Relaxed structures from a DFT study of one Hf atom on free-standing graphene with a four-atom hole (one C and its three neighbours)

They can include metastable forms and reference structures, such as a clean host or a free molecule. Learned potentials proposed many of the starting structures, and made any amorphous part.

A slab (C68Hf, net moment 2 μB), relaxed in r2SCAN+rVV10:
69
Lattice="14.7285 0 0 -7.3642 12.7552 0 0 0 14" pbc="T T F"
C -5.12 12.752 6.525
C 5.116 12.754 6.535
C 12.517 1.395 6.647
C 7.363 0.002 6.686
C 2.206 1.391 6.651
C 4.801 1.41 6.677
C 7.362 1.411 6.678
C 9.924 1.41 6.674
C 3.533 2.113 6.739
C 6.088 2.101 6.704
C 8.636 2.101 6.701
C 11.192 2.114 6.73
C -0.892 2.2 6.737
C 0.885 2.197 6.748
C -3.835 12.065 6.67
C -1.273 12.067 6.708
C 1.271 12.068 6.709
C 3.833 12.066 6.68
C -2.555 12.752 6.659
C 2.552 12.753 6.662
C 3.614 3.521 6.833
C 6.109 3.508 6.795
C 8.616 3.509 6.792
C 11.109 3.523 6.821
C 7.362 4.202 6.844
C 0 9.967 6.84
C -1.257 10.66 6.795
C 1.256 10.66 6.798
C -1.155 3.588 6.876
C 1.15 3.587 6.888
C 4.869 4.212 6.858
C 9.856 4.212 6.85
C -2.409 4.257 6.891
C 2.405 4.256 6.906
C -0.002 4.37 6.939
C 9.84 5.626 6.947
C -0.001 8.557 6.936
C -2.508 9.964 6.898
C 2.508 9.963 6.904
C -3.765 10.654 6.912
C 3.764 10.654 6.92
C 4.886 5.626 6.958
C 7.362 5.61 6.962
C -2.437 5.683 6.952
C 2.434 5.681 6.967
C -0.002 5.759 6.982
C 6.123 6.31 7.02
C 8.603 6.311 7.013
C -3.676 6.37 6.976
C -1.235 6.439 6.98
C 1.232 6.439 6.989
C 3.673 6.37 6.991
C -3.695 7.794 7.025
C 3.693 7.794 7.038
C -1.241 7.852 6.969
C 1.24 7.853 6.977
C -2.482 8.541 6.98
C 2.48 8.541 6.99
C 6.129 7.718 7.143
C 8.598 7.719 7.137
C 4.928 8.482 7.139
C 9.799 8.481 7.129
C 7.363 8.377 7.223
C -4.972 9.918 7.188
C 4.972 9.92 7.197
Hf 7.368 12.472 7.15
C 7.364 9.762 7.441
C 6.203 10.559 7.475
C 8.528 10.556 7.471

A slab (C68Hf, net moment 2 μB), relaxed in r2SCAN+rVV10:
69
Lattice="14.7285 0 0 -7.3642 12.7552 0 0 0 14" pbc="T T F"
C 1.301 2.135 6.637
C 1.248 3.53 6.748
C 2.469 4.255 6.837
C -6.212 10.762 6.796
C 3.709 3.562 6.89
C -0.001 4.2 6.883
C 4.932 4.273 6.932
C -0.019 5.623 6.915
C 2.451 5.668 6.877
C 4.916 5.694 6.925
C 1.203 6.348 6.893
C 3.676 6.387 6.909
C 1.186 7.764 6.942
C 3.657 7.804 6.933
C 4.879 8.535 6.948
C -4.994 10.005 6.95
C 7.271 10.11 6.931
Hf 0.453 0.271 6.996
C 2.498 1.44 6.989
C 9.85 1.373 7.04
C 11.108 2.018 7.032
C 8.621 2.108 7.046
C 3.735 2.155 6.99
C 8.613 3.532 7.027
C 11.083 3.466 7.043
C 6.159 3.557 7
C 9.843 4.223 7.027
C 12.298 4.183 7.036
C 7.384 4.265 7.003
C -2.465 5.626 7.003
C 7.365 5.695 6.982
C 9.811 5.665 7.006
C -1.25 6.345 6.978
C 6.135 6.414 6.957
C 8.577 6.416 6.985
C 11.032 6.37 7.005
C -3.724 7.809 7.003
C -1.267 7.772 6.996
C 6.114 7.847 6.962
C 8.543 7.867 6.968
C -2.494 8.501 7.019
C -0.043 8.479 6.992
C 2.407 8.472 6.951
C 7.302 8.615 6.977
C 9.772 8.561 6.97
C -0.047 9.901 7.041
C 2.387 9.882 6.991
C 4.843 9.96 6.965
C 1.176 10.604 7.031
C 3.588 10.576 6.995
C 5.951 10.828 6.963
C 3.682 11.971 7.032
C 4.986 12.497 7.044
C 2.465 12.714 7.047
C 12.386 1.244 7.078
C 4.94 1.431 7.101
C 7.388 1.411 7.073
C 6.167 2.136 7.065
C -1.199 3.428 7.051
C -2.503 9.927 7.081
C -1.265 10.623 7.095
C -3.726 10.655 7.119
C -1.23 12.044 7.111
C 1.222 12.021 7.055
C 0.005 12.746 7.081
C 4.92 0.011 7.157
C 13.573 1.994 7.199
C -3.682 12.072 7.253
C 2.5 0.06 7.363

A slab (C68Hf, net moment 2 μB), relaxed in r2SCAN+rVV10:
69
Lattice="14.7285 0 0 -7.3642 12.7552 0 0 0 14" pbc="T T F"
C 6.164 10.552 6.645
C 4.93 9.902 6.765
C -5.065 12.75 6.779
C 4.835 0.007 6.95
C 2.239 1.398 6.935
C 3.68 7.793 6.92
C 6.133 7.756 6.922
C 2.468 8.534 6.925
C 4.913 8.483 6.869
C 2.484 9.955 6.927
C 3.726 10.65 6.891
C -3.799 12.073 6.926
C 7.363 0.011 6.989
C 9.89 0.008 7.028
C 4.82 1.418 6.964
C 7.362 1.421 7.001
C 9.905 1.419 7.041
C 3.552 2.118 6.989
C 6.096 2.114 6.989
C 8.629 2.114 7.029
C 11.171 2.122 7.039
C 0.956 2.183 6.986
C 3.624 3.531 6.997
C 6.114 3.524 7.005
C 8.611 3.525 7.043
C 1.159 3.576 7.009
C 4.876 4.229 6.994
C 7.362 4.222 7.028
C 2.411 4.257 6.998
C -0.001 4.356 7.044
C 4.89 5.645 6.971
C 7.363 5.637 7.03
C 0 5.743 7.042
C 2.434 5.681 6.989
C 6.129 6.341 6.971
C 1.23 6.43 7.004
C 3.67 6.372 6.961
C 1.233 7.841 6.979
C 7.366 8.437 7.006
C 0 8.548 7.01
C 7.366 9.867 6.994
C 0 9.961 6.993
C -1.245 10.66 7.001
C 1.244 10.66 6.975
C -1.261 12.071 6.981
C 1.259 12.072 6.991
C 3.796 12.075 7.047
Hf 7.353 12.222 6.99
C 12.482 1.401 7.082
C -0.96 2.184 7.058
C 11.1 3.534 7.059
C -1.162 3.577 7.064
C 9.849 4.23 7.066
C -2.414 4.258 7.076
C 9.836 5.646 7.093
C -2.436 5.681 7.085
C 8.598 6.341 7.087
C -3.672 6.373 7.099
C -1.231 6.43 7.067
C -3.681 7.794 7.116
C -1.234 7.841 7.059
C 8.595 7.756 7.114
C -2.468 8.534 7.095
C -2.484 9.955 7.064
C -3.726 10.651 7.096
C 9.815 8.484 7.155
C -4.931 9.904 7.24
C 5.06 12.754 7.195
C 8.565 10.557 7.355
